Relaxed point defects in SnO (P4/nmm)

Each is one defect in a periodic cell, named by the atoms that it adds and removes. Nearby atoms may have rearranged, and its site needn't be the most stable one. Unless it was free, the lattice is the bulk crystal's, which may come from another functional.

In in place of one Sn atom (InO50Sn49, charge -1), relaxed in r2SCAN+rVV10:
100
Lattice="0 -11.3823 4.7675 -7.5882 3.7941 9.5349 -11.3823 3.7941 -4.7675" pbc="T T T"
Sn -12.333 -0.955 -1.162
Sn -8.522 -0.953 -1.158
Sn -8.539 2.843 -1.194
Sn -12.317 2.851 -1.196
O -10.434 -4.689 -0.04
O -12.349 -2.832 0.006
O -8.515 -2.836 0.003
O -4.742 -2.85 -0.012
O -10.429 -0.954 -0.024
O -2.848 -0.967 0.003
O -6.62 -0.941 -0.009
O -12.327 0.939 -0.004
O -8.529 0.935 0.004
O -4.73 0.951 -0.014
O -14.23 2.845 -0.018
O -10.427 2.836 -0.023
Sn -6.667 -6.645 1.132
Sn -10.43 -2.865 1.132
Sn -2.849 -2.851 1.148
Sn -6.635 -2.848 1.145
Sn -10.43 0.943 1.133
Sn -14.226 0.956 1.13
Sn -6.628 0.956 1.139
Sn -2.818 0.951 1.132
Sn -14.217 4.739 1.138
In -10.434 -6.644 1.299
Sn -0.927 -8.553 3.617
Sn -4.732 -8.532 3.606
Sn -12.323 -4.75 3.576
Sn -8.546 -4.752 3.569
Sn -4.75 -4.74 3.603
Sn -12.33 -0.955 3.6
Sn -8.535 -0.952 3.6
Sn -4.738 -0.943 3.601
Sn -12.324 2.84 3.601
Sn -8.533 2.845 3.603
Sn -16.12 2.854 3.605
O -0.996 -10.434 4.724
O -12.329 -6.643 4.746
O -8.53 -6.642 4.742
O -10.432 -4.74 4.743
O -10.431 -0.951 4.749
O -6.638 -0.95 4.749
O -14.217 2.839 4.748
O -18.021 6.579 4.726
O -6.626 -8.535 4.758
O -2.85 -8.515 4.768
O -4.748 -6.634 4.759
O -14.232 -4.745 4.76
O -6.637 -4.74 4.759
O -2.853 -4.734 4.752
O -12.327 -2.838 4.762
O -8.538 -2.838 4.762
O -4.747 -2.841 4.756
O -14.23 -0.946 4.75
O -12.326 0.944 4.754
O -8.535 0.948 4.757
O -16.124 0.956 4.764
O -4.739 0.951 4.759
O -10.428 2.84 4.753
O -6.639 2.846 4.755
O -16.106 4.727 4.777
O -12.325 4.731 4.756
Sn -10.429 -6.643 5.887
Sn -6.646 -6.636 5.902
Sn -2.848 -6.634 5.915
Sn -10.433 -2.851 5.903
Sn -14.224 -2.848 5.907
Sn -6.644 -2.846 5.904
Sn -14.223 0.947 5.909
Sn -10.43 0.944 5.909
Sn -6.637 0.947 5.911
Sn -14.223 4.735 5.917
Sn -18.023 4.759 5.906
Sn -4.736 -8.535 8.373
Sn -12.342 -4.753 8.373
Sn -16.144 -4.73 8.385
Sn -8.54 -4.736 8.376
Sn -4.747 -4.734 8.375
Sn -16.148 -0.97 8.385
Sn -12.343 -0.951 8.375
Sn -8.547 -0.943 8.375
Sn -12.314 2.843 8.379
Sn -8.514 2.861 8.384
O -8.538 -6.638 9.526
O -4.743 -6.633 9.526
O -14.218 -4.768 9.535
O -10.439 -4.743 9.522
O -6.643 -4.734 9.528
O -16.078 -2.851 9.493
O -12.345 -2.853 9.517
O -8.543 -2.841 9.532
O -10.446 -0.958 9.521
O -14.221 -0.937 9.533
O -6.641 -0.941 9.508
O -8.557 0.933 9.541
Sn -10.433 -6.643 10.681
Sn -6.637 -6.637 10.679
Sn -10.45 -2.847 10.678
Sn -6.642 -2.83 10.683

In in place of one Sn atom (InO50Sn49, charge +1), relaxed in r2SCAN+rVV10:
100
Lattice="0 -11.3823 4.7675 -7.5882 3.7941 9.5349 -11.3823 3.7941 -4.7675" pbc="T T T"
Sn -12.324 -0.955 -1.163
Sn -8.539 -0.951 -1.159
Sn -12.302 2.871 -1.161
Sn -8.562 2.877 -1.163
O -10.435 -4.719 0.001
O -12.334 -2.841 0.001
O -8.538 -2.842 0.004
O -4.754 -2.839 0.033
O -10.432 -0.964 0.001
O -6.652 -0.951 0.009
O -2.855 -0.954 0.004
O -12.316 0.964 -0.023
O -8.548 0.97 -0.022
O -4.744 0.956 0.007
O -14.209 2.846 -0.03
O -10.431 2.849 0.012
Sn -10.439 -2.862 1.146
Sn -10.433 0.942 1.148
Sn -2.842 0.948 1.146
Sn -14.214 0.955 1.139
Sn -6.654 0.964 1.144
Sn -14.239 4.736 1.146
In -10.443 -6.641 1.25
Sn -6.658 -6.631 1.15
Sn -6.66 -2.849 1.16
Sn -2.843 -2.838 1.162
Sn -0.931 -8.561 3.635
Sn -4.738 -8.533 3.607
Sn -12.308 -4.777 3.612
Sn -8.567 -4.77 3.604
Sn -4.736 -4.74 3.606
Sn -12.337 -0.953 3.606
Sn -8.546 -0.955 3.605
Sn -4.746 -0.958 3.608
Sn -12.339 2.85 3.621
Sn -8.544 2.848 3.617
Sn -16.127 2.852 3.621
O -6.656 -8.525 4.744
O -14.211 -4.759 4.745
O -6.653 -4.751 4.734
O -12.33 -2.872 4.745
O -0.983 -10.431 4.778
O -2.851 -8.536 4.774
O -12.33 -6.649 4.792
O -8.542 -6.637 4.785
O -4.732 -6.629 4.765
O -10.434 -4.752 4.78
O -2.835 -4.743 4.763
O -8.554 -2.872 4.751
O -4.74 -2.852 4.773
O -14.224 -0.955 4.769
O -10.44 -0.951 4.759
O -6.646 -0.963 4.753
O -16.129 0.949 4.768
O -12.344 0.946 4.764
O -8.547 0.941 4.761
O -4.749 0.932 4.759
O -10.441 2.848 4.767
O -6.64 2.843 4.759
O -14.232 2.855 4.781
O -16.125 4.749 4.781
O -12.345 4.745 4.784
O -18.023 6.616 4.771
Sn -6.634 -6.635 5.914
Sn -2.838 -6.64 5.919
Sn -14.223 -2.86 5.909
Sn -6.653 -2.858 5.904
Sn -10.443 -2.845 5.914
Sn -14.234 0.946 5.924
Sn -10.442 0.95 5.916
Sn -6.65 0.942 5.911
Sn -18.024 4.76 5.918
Sn -14.236 4.752 5.932
Sn -10.435 -6.641 5.951
Sn -4.744 -8.543 8.375
Sn -16.144 -4.717 8.412
Sn -12.338 -4.744 8.391
Sn -8.54 -4.743 8.387
Sn -4.742 -4.746 8.383
Sn -16.152 -0.968 8.403
Sn -12.339 -0.937 8.394
Sn -8.54 -0.941 8.391
Sn -12.335 2.844 8.394
Sn -8.517 2.867 8.411
O -4.74 -6.651 9.536
O -8.543 -6.639 9.547
O -14.227 -4.739 9.55
O -10.441 -4.736 9.54
O -6.637 -4.742 9.534
O -16.106 -2.84 9.548
O -12.351 -2.838 9.543
O -8.542 -2.84 9.543
O -14.233 -0.938 9.538
O -10.443 -0.935 9.542
O -6.641 -0.932 9.545
O -8.548 0.95 9.554
Sn -10.44 -6.638 10.699
Sn -6.639 -6.644 10.689
Sn -10.442 -2.843 10.695
Sn -6.641 -2.844 10.693

In in place of one Sn atom (InO50Sn49, atomic moments summing to 0.8 μB), relaxed in r2SCAN+rVV10:
100
Lattice="0 -11.3823 4.7675 -7.5882 3.7941 9.5349 -11.3823 3.7941 -4.7675" pbc="T T T"
Sn -12.324 -0.955 -1.164
Sn -8.529 -0.954 -1.161
Sn -12.304 2.865 -1.177
Sn -8.549 2.862 -1.179
O -10.433 -4.711 -0.019
O -12.337 -2.839 0.002
O -8.526 -2.842 0.001
O -4.745 -2.845 0.012
O -10.428 -0.961 -0.01
O -2.849 -0.961 0.001
O -6.636 -0.948 0
O -12.317 0.956 -0.019
O -8.536 0.955 -0.015
O -4.734 0.952 -0.004
O -14.214 2.847 -0.028
O -10.425 2.845 -0.004
Sn -6.656 -6.638 1.141
Sn -10.431 -2.865 1.139
Sn -10.428 0.943 1.139
Sn -2.829 0.947 1.14
Sn -14.215 0.956 1.132
Sn -6.64 0.96 1.139
Sn -14.227 4.737 1.142
Sn -6.647 -2.851 1.152
Sn -2.841 -2.844 1.154
In -10.437 -6.643 1.26
Sn -0.928 -8.558 3.626
Sn -4.731 -8.534 3.603
Sn -12.31 -4.766 3.596
Sn -8.554 -4.764 3.589
Sn -4.737 -4.739 3.602
Sn -12.329 -0.955 3.601
Sn -8.537 -0.954 3.601
Sn -4.74 -0.951 3.603
Sn -12.329 2.844 3.61
Sn -8.535 2.846 3.609
Sn -16.122 2.852 3.613
O -6.64 -8.53 4.746
O -6.642 -4.746 4.742
O -0.984 -10.434 4.754
O -2.847 -8.529 4.77
O -12.325 -6.645 4.773
O -8.531 -6.64 4.767
O -4.735 -6.631 4.759
O -14.216 -4.753 4.75
O -10.429 -4.748 4.765
O -2.839 -4.739 4.757
O -12.323 -2.858 4.75
O -8.543 -2.858 4.753
O -4.739 -2.846 4.764
O -14.222 -0.952 4.758
O -10.432 -0.952 4.754
O -6.64 -0.957 4.751
O -12.331 0.944 4.758
O -8.538 0.944 4.757
O -4.742 0.941 4.758
O -16.123 0.951 4.765
O -14.222 2.846 4.764
O -10.432 2.844 4.759
O -6.636 2.844 4.755
O -16.114 4.737 4.777
O -12.333 4.738 4.769
O -18.019 6.601 4.751
Sn -10.428 -6.643 5.922
Sn -6.633 -6.636 5.907
Sn -2.839 -6.638 5.916
Sn -14.219 -2.855 5.907
Sn -6.646 -2.854 5.903
Sn -10.434 -2.848 5.909
Sn -14.224 0.945 5.916
Sn -10.433 0.946 5.911
Sn -6.641 0.944 5.91
Sn -14.227 4.742 5.924
Sn -18.02 4.759 5.913
Sn -4.737 -8.539 8.372
Sn -16.141 -4.724 8.399
Sn -12.337 -4.749 8.38
Sn -8.536 -4.741 8.382
Sn -4.741 -4.741 8.378
Sn -16.147 -0.972 8.393
Sn -12.337 -0.943 8.383
Sn -8.539 -0.942 8.382
Sn -12.324 2.842 8.386
Sn -8.514 2.864 8.396
O -8.537 -6.639 9.536
O -4.738 -6.643 9.53
O -14.221 -4.752 9.54
O -10.437 -4.741 9.53
O -6.637 -4.74 9.53
O -16.09 -2.846 9.525
O -12.344 -2.845 9.527
O -8.54 -2.841 9.536
O -14.225 -0.939 9.533
O -10.441 -0.945 9.531
O -6.638 -0.937 9.528
O -8.547 0.943 9.545
Sn -10.434 -6.642 10.689
Sn -6.635 -6.642 10.682
Sn -10.443 -2.845 10.684
Sn -6.639 -2.838 10.687

N in place of one O atom (NO23Sn24, charge +1), loosely relaxed in r2SCAN+rVV10:
48
Lattice="7.5882 -3.7941 4.7675 3.7941 7.5882 -4.7675 -3.7941 7.5882 4.7675" pbc="T T T"
Sn 3.054 2.917 -1.314
Sn 6.522 6.688 -1.163
Sn 2.734 6.631 -1.099
Sn 2.836 10.492 -1.149
O 0.907 10.501 -0.064
O 4.811 2.978 -0.049
O 8.544 2.957 0.044
O 2.713 4.688 0.002
O 6.633 4.863 0.025
O 4.604 6.628 0.011
O 2.784 8.594 -0.018
O 4.716 10.48 0.032
O 1.86 1.815 0.149
O 6.545 8.516 0.066
O 2.823 12.372 0.078
O 0.852 14.251 0.077
O 0.912 6.695 0.156
Sn 4.764 0.975 1.093
Sn 0.916 8.647 1.146
Sn 0.907 12.325 1.147
Sn 4.701 4.764 1.163
Sn 8.484 4.86 1.15
Sn 4.661 8.568 1.177
Sn 0.97 4.882 1.297
Sn 0.62 0.736 1.415
Sn 6.513 -0.933 3.489
Sn 2.835 2.801 3.635
Sn 6.672 2.824 3.625
Sn -0.999 6.636 3.622
Sn 2.852 6.646 3.591
Sn 6.581 6.678 3.573
Sn 2.894 10.528 3.603
Sn 6.596 10.457 3.616
O 4.702 -0.858 4.602
N -0.78 8.54 4.583
O 2.892 4.697 4.743
O 6.626 4.779 4.712
O 0.986 6.625 4.714
O 2.848 8.591 4.676
O 6.575 8.563 4.748
O 6.626 -2.704 4.797
O 6.855 0.767 4.783
O 4.825 2.721 4.76
O 4.701 6.651 4.771
Sn 4.741 0.904 5.925
Sn 4.764 4.74 5.901
Sn 0.973 4.784 5.908
Sn 4.702 8.562 5.911

N in place of one O atom (NO23Sn24, atomic moments summing to 0.5 μB), loosely relaxed in r2SCAN+rVV10:
48
Lattice="7.5882 -3.7941 4.7675 3.7941 7.5882 -4.7675 -3.7941 7.5882 4.7675" pbc="T T T"
Sn 3.057 2.917 -1.295
Sn 6.557 6.7 -1.161
Sn 2.743 6.632 -1.119
Sn 2.814 10.505 -1.14
O 8.505 2.933 0.033
O 4.812 2.976 -0.025
O 2.76 4.709 -0.014
O 6.63 4.866 0.014
O 4.627 6.648 0.002
O 6.549 8.54 0.035
O 2.787 8.594 -0.029
O 0.9 10.499 -0.021
O 1.963 1.753 0.13
O 0.922 6.67 0.116
O 2.814 12.379 0.103
O 0.848 14.256 0.073
Sn 4.795 0.931 1.112
Sn 8.475 4.852 1.146
Sn 0.924 4.769 1.23
Sn 4.708 4.776 1.165
Sn 0.929 8.606 1.151
Sn 4.67 8.574 1.158
Sn 0.9 12.352 1.16
Sn 0.621 0.785 1.385
Sn 6.591 -0.889 3.563
Sn 2.832 2.83 3.614
Sn 6.645 2.853 3.622
Sn -0.966 6.586 3.589
Sn 2.856 6.623 3.569
Sn 6.582 6.671 3.608
Sn 2.872 10.518 3.593
Sn 6.597 10.46 3.621
O 4.72 -0.858 4.638
N -0.695 8.461 4.561
O 1.018 6.58 4.706
O 2.835 8.577 4.662
O 6.586 -2.765 4.787
O 6.68 0.944 4.79
O 4.765 2.794 4.763
O 0.912 2.9 4.779
O 2.886 4.703 4.752
O 6.626 4.776 4.756
O 4.695 6.647 4.793
O 6.563 8.563 4.765
Sn 4.729 0.948 5.93
Sn 4.746 4.737 5.923
Sn 0.988 4.782 5.923
Sn 4.686 8.572 5.91

N in place of one O atom (NO49Sn50, charge -1), loosely relaxed in r2SCAN+rVV10:
100
Lattice="0 -11.3823 4.7675 -7.5882 3.7941 9.5349 -11.3823 3.7941 -4.7675" pbc="T T T"
Sn -12.341 -0.946 -1.153
Sn -12.328 2.842 -1.166
Sn -8.532 2.835 -1.165
Sn -8.53 -0.98 -1.148
O -10.485 -4.68 0
O -12.361 -2.812 0.014
O -8.53 -2.842 0.049
O -4.71 -2.815 -0.008
O -10.434 -0.948 -0.013
O -6.627 -0.943 -0.012
O -2.825 -0.94 0.003
O -12.329 0.943 0.013
O -8.531 0.94 -0.01
O -4.728 0.946 0.02
O -14.226 2.842 -0.004
O -10.426 2.836 -0.01
Sn -10.379 -6.638 1.13
Sn -6.691 -6.645 1.124
Sn -6.619 -2.837 1.15
Sn -10.425 0.942 1.148
Sn -6.635 0.945 1.149
Sn -2.804 0.952 1.144
Sn -10.44 -2.836 1.158
Sn -2.843 -2.847 1.152
Sn -14.231 0.953 1.155
Sn -14.223 4.74 1.169
Sn -4.735 -8.547 3.601
Sn -0.951 -8.517 3.614
Sn -12.33 -4.745 3.605
Sn -8.534 -4.746 3.613
Sn -4.748 -4.741 3.597
Sn -8.532 -0.952 3.609
Sn -12.335 -0.948 3.62
Sn -4.739 -0.946 3.614
Sn -12.321 2.838 3.612
Sn -8.529 2.842 3.609
Sn -16.127 2.869 3.623
O -0.941 -10.428 4.717
O -6.636 -8.546 4.756
O -2.841 -8.529 4.774
O -12.324 -6.643 4.76
O -8.53 -6.645 4.761
O -4.744 -6.646 4.751
O -14.229 -4.745 4.775
O -10.431 -4.743 4.762
O -6.637 -4.743 4.766
O -2.862 -4.731 4.768
O -12.336 -2.842 4.78
O -8.532 -2.848 4.767
O -4.746 -2.838 4.767
O -10.431 -0.952 4.761
O -6.639 -0.951 4.761
O -14.233 -0.943 4.773
O -12.324 0.947 4.773
O -8.532 0.945 4.759
O -4.74 0.946 4.784
O -16.126 0.961 4.78
O -14.221 2.845 4.752
O -10.415 2.834 4.762
O -6.638 2.844 4.769
O -16.128 4.732 4.814
O -12.299 4.706 4.775
O -18.08 6.578 4.77
Sn -10.43 -6.647 5.912
Sn -6.633 -6.647 5.91
Sn -2.856 -6.631 5.923
Sn -14.233 -2.845 5.925
Sn -10.433 -2.847 5.921
Sn -6.635 -2.842 5.919
Sn -10.425 0.944 5.919
Sn -6.638 0.947 5.933
Sn -14.23 0.954 5.934
Sn -18.037 4.728 5.92
Sn -14.217 4.73 5.923
Sn -4.738 -8.545 8.386
Sn -12.326 -4.766 8.38
Sn -16.13 -4.694 8.407
Sn -8.538 -4.738 8.387
Sn -4.745 -4.727 8.388
Sn -16.123 -1.003 8.408
Sn -8.551 -0.962 8.378
Sn -12.327 -0.941 8.374
Sn -8.535 2.832 8.375
Sn -12.312 2.856 8.382
O -8.527 -6.639 9.534
O -4.744 -6.638 9.532
O -14.174 -4.809 9.531
O -10.431 -4.753 9.538
O -6.64 -4.734 9.539
O -12.333 -2.856 9.483
N -16.125 -2.849 9.535
O -8.552 -2.85 9.545
O -10.449 -0.958 9.537
O -6.65 -0.953 9.519
O -14.166 -0.892 9.533
O -8.566 0.912 9.529
Sn -10.423 -6.65 10.694
Sn -6.633 -6.637 10.689
Sn -10.47 -2.85 10.68
Sn -6.644 -2.838 10.703

La in place of one Sn atom (LaO24Sn23, charge +1), loosely relaxed in r2SCAN+rVV10:
48
Lattice="7.5882 -3.7941 4.7675 3.7941 7.5882 -4.7675 -3.7941 7.5882 4.7675" pbc="T T T"
Sn 2.882 2.865 -1.191
Sn 2.884 6.686 -1.089
Sn 6.615 6.688 -1.082
Sn 2.864 10.398 -1.082
O 0.975 6.663 -0.058
O 8.508 2.846 0.001
O 0.974 2.922 -0.044
O 4.762 2.863 -0.011
O 2.885 4.791 -0.046
O 6.626 4.784 -0.048
O 10.362 4.756 -0.032
O 0.951 10.412 -0.045
O 0.947 14.154 -0.044
O 4.752 6.676 0.102
O 2.857 8.543 0.107
O 6.63 8.549 0.114
O 4.74 10.416 0.091
Sn 4.788 0.948 1.121
Sn 0.96 4.789 1.104
Sn 8.497 4.751 1.128
Sn 0.94 12.292 1.115
La 0.957 0.951 1.242
Sn 4.748 4.734 1.158
Sn 0.918 8.534 1.166
Sn 4.744 8.549 1.285
Sn 6.626 -0.917 3.574
Sn 6.629 2.853 3.57
Sn -0.918 6.614 3.574
Sn 2.846 6.625 3.599
Sn 6.602 6.622 3.597
Sn 2.843 10.43 3.585
Sn 6.599 10.409 3.593
Sn 2.827 2.818 3.7
O 4.713 -0.909 4.729
O 6.646 0.97 4.745
O 4.728 2.83 4.738
O -0.931 4.699 4.735
O 2.836 4.705 4.746
O -0.872 8.532 4.718
O 2.851 8.529 4.74
O 6.625 4.729 4.755
O 0.961 6.613 4.755
O 4.721 6.623 4.78
O 6.615 8.515 4.759
Sn 4.773 0.956 5.927
Sn 4.742 4.732 5.912
Sn 0.95 4.753 5.929
Sn 4.732 8.533 5.912

La in place of one Sn atom (LaO24Sn23, charge +1), relaxed in HSE06:
48
Lattice="7.5882 -3.7941 4.7675 3.7941 7.5882 -4.7675 -3.7941 7.5882 4.7675" pbc="T T T"
Sn 2.886 2.864 -1.184
Sn 2.88 6.686 -1.077
Sn 6.61 6.691 -1.071
Sn 2.869 10.397 -1.076
O 2.884 4.794 -0.051
O 6.622 4.789 -0.051
O 0.976 6.662 -0.058
O 8.506 2.847 0.002
O 0.978 2.928 -0.039
O 4.762 2.862 -0.009
O 10.359 4.76 -0.022
O 0.958 10.413 -0.049
O 0.954 14.152 -0.034
O 4.747 6.674 0.102
O 2.854 8.544 0.105
O 6.63 8.552 0.118
O 4.743 10.416 0.093
Sn 4.792 0.946 1.119
Sn 4.745 4.733 1.148
Sn 0.96 4.79 1.099
Sn 8.491 4.754 1.118
Sn 0.942 12.291 1.107
La 0.962 0.955 1.188
Sn 0.916 8.534 1.152
Sn 4.741 8.546 1.275
Sn 6.625 -0.913 3.589
Sn 6.625 2.852 3.578
Sn -0.913 6.615 3.588
Sn 2.846 6.62 3.605
Sn 6.604 6.62 3.606
Sn 2.84 10.43 3.597
Sn 6.605 10.412 3.613
Sn 2.822 2.814 3.697
O 4.706 -0.902 4.729
O 6.644 0.975 4.75
O 4.718 2.829 4.735
O -0.927 4.693 4.731
O 2.836 4.696 4.742
O -0.864 8.535 4.724
O 2.85 8.526 4.739
O 6.62 4.728 4.756
O 0.967 6.611 4.757
O 4.721 6.619 4.78
O 6.616 8.512 4.759
Sn 4.773 0.959 5.924
Sn 4.74 4.732 5.907
Sn 0.95 4.753 5.921
Sn 4.732 8.533 5.899

La in place of one Sn atom (LaO24Sn23, atomic moments summing to 0.4 μB), relaxed in HSE06:
48
Lattice="7.5882 -3.7941 4.7675 3.7941 7.5882 -4.7675 -3.7941 7.5882 4.7675" pbc="T T T"
Sn 2.879 2.883 -1.187
Sn 2.881 6.695 -1.099
Sn 6.586 6.696 -1.095
Sn 2.878 10.396 -1.105
O 0.966 2.95 -0.066
O 0.967 6.67 -0.06
O 0.95 10.416 -0.063
O 0.943 14.128 -0.068
O 8.501 2.845 0.003
O 4.761 2.868 -0.006
O 2.885 4.791 -0.032
O 6.621 4.785 -0.035
O 10.34 4.76 -0.045
O 4.741 6.667 0.109
O 2.843 8.548 0.102
O 6.633 8.55 0.112
O 4.743 10.427 0.097
La 0.95 0.951 1.139
Sn 4.779 0.951 1.114
Sn 0.95 4.795 1.098
Sn 8.488 4.762 1.118
Sn 0.945 12.288 1.103
Sn 4.737 4.738 1.171
Sn 0.916 8.542 1.151
Sn 4.737 8.548 1.264
Sn 6.608 -0.908 3.573
Sn 6.61 2.857 3.574
Sn -0.913 6.603 3.579
Sn 2.841 6.618 3.605
Sn 6.591 6.628 3.599
Sn 2.833 10.442 3.597
Sn 6.59 10.404 3.596
Sn 2.806 2.806 3.678
O 4.704 -0.901 4.72
O 6.626 0.978 4.737
O 4.716 2.836 4.738
O -0.917 4.703 4.744
O 2.84 4.707 4.741
O -0.857 8.537 4.697
O 2.844 8.533 4.738
O 6.617 4.737 4.751
O 0.969 6.614 4.759
O 4.713 6.624 4.783
O 6.594 8.514 4.762
Sn 4.762 0.949 5.929
Sn 4.725 4.73 5.909
Sn 0.948 4.754 5.937
Sn 4.725 8.543 5.913

One O vacancy (O49Sn50, charge +1, atomic moments summing to 0.6 μB), relaxed in r2SCAN+rVV10:
99
Lattice="0 -11.3823 4.7675 -7.5882 3.7941 9.5349 -11.3823 3.7941 -4.7675" pbc="T T T"
Sn -12.321 -0.947 -1.172
Sn -8.533 -0.923 -1.164
Sn -12.319 2.874 -1.138
Sn -8.539 2.853 -1.13
O -8.532 -2.85 -0.054
O -10.413 -4.764 -0.007
O -12.314 -2.857 -0.018
O -4.764 -2.874 0.014
O -2.869 -0.952 0.005
O -10.428 -0.941 -0.01
O -6.645 -0.945 0.01
O -12.331 0.963 -0.025
O -8.538 0.957 0.018
O -4.757 0.962 -0.022
O -14.223 2.869 -0.006
O -10.441 2.86 0.019
Sn -10.424 -2.835 1.14
Sn -14.222 0.952 1.137
Sn -14.243 4.772 1.138
Sn -10.471 -6.628 1.182
Sn -6.584 -6.633 1.218
Sn -6.66 -2.843 1.159
Sn -2.844 -2.846 1.158
Sn -10.442 0.954 1.158
Sn -6.641 0.957 1.164
Sn -2.886 0.959 1.162
Sn -0.957 -8.551 3.61
Sn -4.762 -8.512 3.623
Sn -12.299 -4.755 3.611
Sn -8.536 -4.724 3.636
Sn -4.755 -4.748 3.632
Sn -12.321 -0.942 3.592
Sn -8.533 -0.927 3.629
Sn -4.744 -0.939 3.607
Sn -16.117 2.831 3.598
Sn -12.354 2.854 3.623
Sn -8.557 2.852 3.614
O -14.211 -4.742 4.719
O -2.839 -4.745 4.745
O -12.311 -2.852 4.734
O -14.218 -0.956 4.736
O -16.12 0.93 4.739
O -4.741 0.966 4.742
O -6.642 2.855 4.739
O -16.111 4.762 4.707
O -0.956 -10.436 4.831
O -6.64 -8.522 4.784
O -2.857 -8.533 4.753
O -12.332 -6.627 4.8
O -8.538 -6.63 4.789
O -4.742 -6.629 4.797
O -10.429 -4.737 4.789
O -6.638 -4.733 4.787
O -8.532 -2.824 4.783
O -4.74 -2.845 4.759
O -10.437 -0.931 4.764
O -6.631 -0.923 4.78
O -12.348 0.949 4.77
O -8.539 0.97 4.795
O -14.243 2.837 4.795
O -10.466 2.862 4.771
O -12.373 4.785 4.768
O -17.99 6.676 4.767
Sn -10.427 -6.629 5.95
Sn -6.647 -6.63 5.948
Sn -2.832 -6.636 5.917
Sn -14.207 -2.851 5.889
Sn -10.435 -2.829 5.922
Sn -6.634 -2.829 5.933
Sn -14.239 0.922 5.908
Sn -10.45 0.959 5.927
Sn -6.625 0.98 5.909
Sn -17.997 4.75 5.922
Sn -14.25 4.755 5.924
Sn -4.745 -8.521 8.348
Sn -16.122 -4.752 8.354
Sn -4.737 -4.764 8.352
Sn -12.327 -4.708 8.396
Sn -8.54 -4.741 8.371
Sn -12.323 -0.965 8.405
Sn -16.126 -0.926 8.357
Sn -8.516 -0.94 8.388
Sn -12.347 2.838 8.386
Sn -8.548 2.858 8.396
O -8.554 -6.638 9.535
O -4.737 -6.643 9.528
O -14.276 -4.663 9.543
O -10.427 -4.727 9.538
O -6.636 -4.75 9.508
O -8.507 -2.842 9.538
O -6.613 -0.951 9.548
O -10.41 -0.946 9.541
O -8.516 0.969 9.549
O -12.316 -2.838 9.629
O -14.269 -1.002 9.552
Sn -10.45 -6.625 10.689
Sn -6.648 -6.638 10.672
Sn -6.61 -2.866 10.675
Sn -10.383 -2.84 10.716

One O vacancy (O23Sn24, charge +2), relaxed in HSE06:
47
Lattice="7.5882 -3.7941 4.7675 3.7941 7.5882 -4.7675 -3.7941 7.5882 4.7675" pbc="T T T"
Sn 2.85 3.024 -1.267
Sn 6.585 6.613 -1.123
Sn 2.875 6.729 -1.126
Sn 2.856 10.346 -1.134
O 2.875 4.793 -0.108
O 4.512 2.627 0.033
O 1.102 2.737 -0.032
O 6.497 4.613 0.011
O 0.945 6.621 -0.04
O 8.471 6.559 0.014
O 0.951 10.423 -0.002
O 4.749 10.44 0.024
O 10.429 4.745 0.142
O 4.742 6.666 0.085
O 2.85 8.542 0.087
Sn 0.972 4.735 1.095
Sn 0.999 12.356 1.089
Sn 0.842 0.965 1.242
Sn 4.687 4.736 1.17
Sn 8.441 4.69 1.166
Sn 0.909 8.53 1.151
Sn 4.78 8.558 1.198
Sn 4.869 0.927 1.271
Sn -0.941 6.468 3.472
Sn 6.621 2.83 3.63
Sn 2.849 2.858 3.647
Sn 6.687 6.645 3.576
Sn 2.864 6.703 3.646
Sn 2.789 10.37 3.636
Sn 6.674 10.514 3.594
Sn 6.606 -1.009 3.663
O -0.953 4.699 4.636
O 6.635 4.735 4.694
O 4.828 6.729 4.731
O -2.63 6.828 4.746
O 0.748 6.817 4.747
O 6.77 8.66 4.693
O 4.745 10.434 4.687
O 6.659 0.849 4.776
O 2.857 0.946 4.769
O 4.745 2.848 4.807
O 2.798 4.871 4.79
O 2.871 8.539 4.926
Sn 4.719 0.914 5.903
Sn 0.922 4.764 5.893
Sn 4.773 4.788 5.891
Sn 4.863 8.588 5.878

One O vacancy (O23Sn24, charge +1, atomic moments summing to 0.5 μB), relaxed in HSE06:
47
Lattice="7.5882 -3.7941 4.7675 3.7941 7.5882 -4.7675 -3.7941 7.5882 4.7675" pbc="T T T"
Sn 2.833 2.857 -1.151
Sn 2.896 6.664 -1.166
Sn 2.878 10.375 -1.17
Sn 6.632 6.614 -1.12
O 2.873 4.747 -0.071
O 0.964 6.637 -0.078
O 4.69 2.761 0.034
O 0.932 2.894 -0.009
O 6.611 4.687 0.021
O 4.758 6.639 0.03
O 2.868 8.518 0.011
O 0.983 10.406 -0.049
O 4.736 10.429 0.017
O 10.445 4.754 0.056
O 8.512 6.623 0.051
Sn 0.933 0.964 1.14
Sn 0.946 4.789 1.101
Sn 0.955 8.529 1.113
Sn 0.978 12.298 1.094
Sn 4.821 0.949 1.235
Sn 4.719 4.736 1.152
Sn 8.519 4.718 1.18
Sn 4.762 8.539 1.164
Sn 2.819 2.872 3.623
Sn 6.61 2.854 3.614
Sn -0.968 6.614 3.572
Sn 6.656 6.624 3.579
Sn 2.837 6.695 3.64
Sn 6.643 10.449 3.623
Sn 6.595 -0.938 3.663
Sn 2.85 10.39 3.667
O -0.941 4.731 4.65
O 6.639 4.731 4.737
O 4.776 6.66 4.733
O 6.697 8.535 4.723
O 2.852 0.956 4.758
O 6.602 0.971 4.775
O 4.703 2.885 4.765
O 2.784 4.819 4.76
O -2.806 6.649 4.767
O 0.844 6.752 4.775
O 4.772 10.41 4.786
O 2.881 8.526 4.913
Sn 4.714 0.975 5.915
Sn 0.908 4.76 5.894
Sn 4.728 4.777 5.894
Sn 4.836 8.517 5.922
